Relaxed structures: Fm-3m VN(100) on Fm-3m ZrN(100)

5 cells of VN(100) on 4 of ZrN(100), with [031] along [011]; the film is strained by −0.1% and −0.1% in the plane and +0.3% along its normal. The learned potential PET-MAD placed the film on the substrate, for up to three pairs of terminations. DFT then relaxed up to 6 Å on each side of the interface, with the rest of the substrate held and the rest of the film rigid, and the same atoms of each slab alone.

The interface (54 N, 30 V and 24 Zr atoms), relaxed in r2SCAN+rVV10:
108
Lattice="6.4773 0 0 0 6.4773 0 0 0 38.4" pbc="T T F"
N 0.004 0.001 6.986
N 3.243 0.001 6.986
N 0.004 3.24 6.986
N 3.243 3.24 6.986
Zr 1.621 1.62 7.19
Zr 4.859 1.62 7.19
Zr 1.621 4.858 7.19
Zr 4.859 4.858 7.19
N 1.621 1.619 9.341
N 4.86 1.619 9.341
N 1.621 4.857 9.341
N 4.86 4.857 9.341
Zr -0.001 3.237 9.374
Zr 3.238 3.237 9.374
Zr -0.001 6.476 9.374
Zr 3.238 6.476 9.374
N 0 0 11.651
N 3.239 0 11.651
Zr 1.619 1.619 11.651
Zr 4.858 1.619 11.651
N 0 3.239 11.651
N 3.239 3.239 11.651
Zr 1.619 4.858 11.651
Zr 4.858 4.858 11.651
Zr 0 0 13.941
Zr 3.239 0 13.941
N 1.619 1.619 13.941
N 4.858 1.619 13.941
Zr 0 3.239 13.941
Zr 3.239 3.239 13.941
N 1.619 4.858 13.941
N 4.858 4.858 13.941
Zr 1.619 1.619 16.221
Zr 4.858 1.619 16.23
Zr 1.619 4.858 16.23
Zr 4.858 4.859 16.238
N 3.245 0.003 16.31
N 3.236 3.245 16.31
N 6.471 3.236 16.309
N 0.002 6.471 16.309
N 4.858 1.62 18.396
N 1.619 4.858 18.397
N 4.859 4.858 18.417
N 1.619 1.619 18.518
Zr 3.338 0.084 18.636
Zr 6.378 3.154 18.629
Zr 3.155 3.338 18.631
Zr 0.085 6.378 18.63
N 3.522 0.867 20.886
N 6.195 2.366 20.884
N 2.366 3.515 20.884
N 0.871 6.188 20.887
V 1.613 1.613 21.105
V 5.401 0.413 21.309
V 4.319 2.823 21.31
V 0.42 4.31 21.311
N 4.856 4.852 21.25
V 2.829 5.391 21.309
V 3.594 0.996 23.023
V 6.132 2.237 23.034
V 2.238 3.588 23.027
V 0.998 6.13 23.032
N 1.622 1.617 23.059
N 5.539 0.305 23.23
N 4.176 2.922 23.233
N 0.308 4.177 23.232
V 4.847 4.851 23.227
N 2.925 5.54 23.232
N 3.501 0.896 25.174
N 6.232 2.323 25.173
N 2.328 3.489 25.173
N 0.904 6.224 25.176
V 5.413 0.487 25.311
V 1.66 1.616 25.321
V 4.303 2.76 25.317
V 0.472 4.3 25.314
N 4.853 4.85 25.293
V 2.743 5.407 25.314
N 5.503 0.324 27.265
V 3.559 0.972 27.265
N 1.616 1.619 27.265
V 6.15 2.267 27.265
N 4.207 2.915 27.265
V 2.264 3.563 27.265
N 0.321 4.21 27.265
V 4.855 4.858 27.265
N 2.912 5.506 27.265
V 0.968 6.154 27.265
N 3.563 0.968 29.299
N 6.154 2.263 29.299
N 2.268 3.559 29.299
N 4.858 4.854 29.299
N 0.972 6.15 29.299
V 5.505 0.319 29.412
V 1.619 1.614 29.412
V 4.21 2.91 29.412
V 0.323 4.205 29.412
V 2.914 5.5 29.412
V 3.56 0.97 31.213
V 6.151 2.266 31.213
V 2.264 3.561 31.213
V 4.855 4.857 31.213
V 0.969 6.152 31.213
N 5.508 0.324 31.462
N 1.621 1.62 31.462
N 4.212 2.915 31.462
N 0.326 4.21 31.462
N 2.917 5.506 31.462

The strained slab of Fm-3m VN(100) alone (30 N and 30 V atoms), relaxed in r2SCAN+rVV10:
60
Lattice="6.4773 0 0 0 6.4773 0 0 0 24" pbc="T T F"
N 2.099 3.495 6.721
N 4.726 4.859 6.732
N 0.87 6.118 6.713
N 3.429 0.938 6.845
N 5.981 2.262 6.759
V 5.438 0.308 7.027
V 1.401 1.561 7.016
V 4.048 2.938 7.027
V 0.179 4.22 7.006
V 2.798 5.388 7.01
V 3.439 0.972 8.844
V 2.193 3.579 8.803
V 4.624 4.782 8.825
V 0.785 6.196 8.814
N 1.512 1.629 8.946
V 6.048 2.149 8.856
N 0.182 4.18 8.905
N 2.731 5.523 8.936
N 5.326 0.238 8.957
N 4.111 2.862 8.967
N 2.087 3.536 10.94
N 0.86 6.169 10.941
N 3.459 0.888 10.986
N 6.02 2.246 10.978
N 4.679 4.81 10.955
V 5.429 0.248 11.065
V 1.596 1.649 11.074
V 4.025 2.832 11.074
V 0.122 4.285 11.062
V 2.701 5.397 11.069
N 5.365 0.292 13.031
V 3.422 0.94 13.031
N 1.479 1.588 13.031
V 6.013 2.236 13.031
N 4.07 2.883 13.031
V 2.127 3.531 13.031
N 0.184 4.179 13.031
V 4.718 4.827 13.031
N 2.775 5.474 13.031
V 0.831 6.122 13.031
N 3.426 0.936 15.065
N 6.017 2.232 15.065
N 2.13 3.527 15.065
N 4.721 4.823 15.065
N 0.835 6.118 15.065
V 5.368 0.287 15.178
V 1.481 1.582 15.178
V 4.072 2.878 15.178
V 0.186 4.173 15.178
V 2.777 5.469 15.178
V 3.423 0.939 16.979
V 6.014 2.234 16.979
V 2.127 3.53 16.979
V 4.718 4.825 16.979
V 0.832 6.121 16.979
N 5.37 0.292 17.228
N 1.484 1.588 17.228
N 4.075 2.883 17.228
N 0.189 4.179 17.228
N 2.779 5.474 17.228
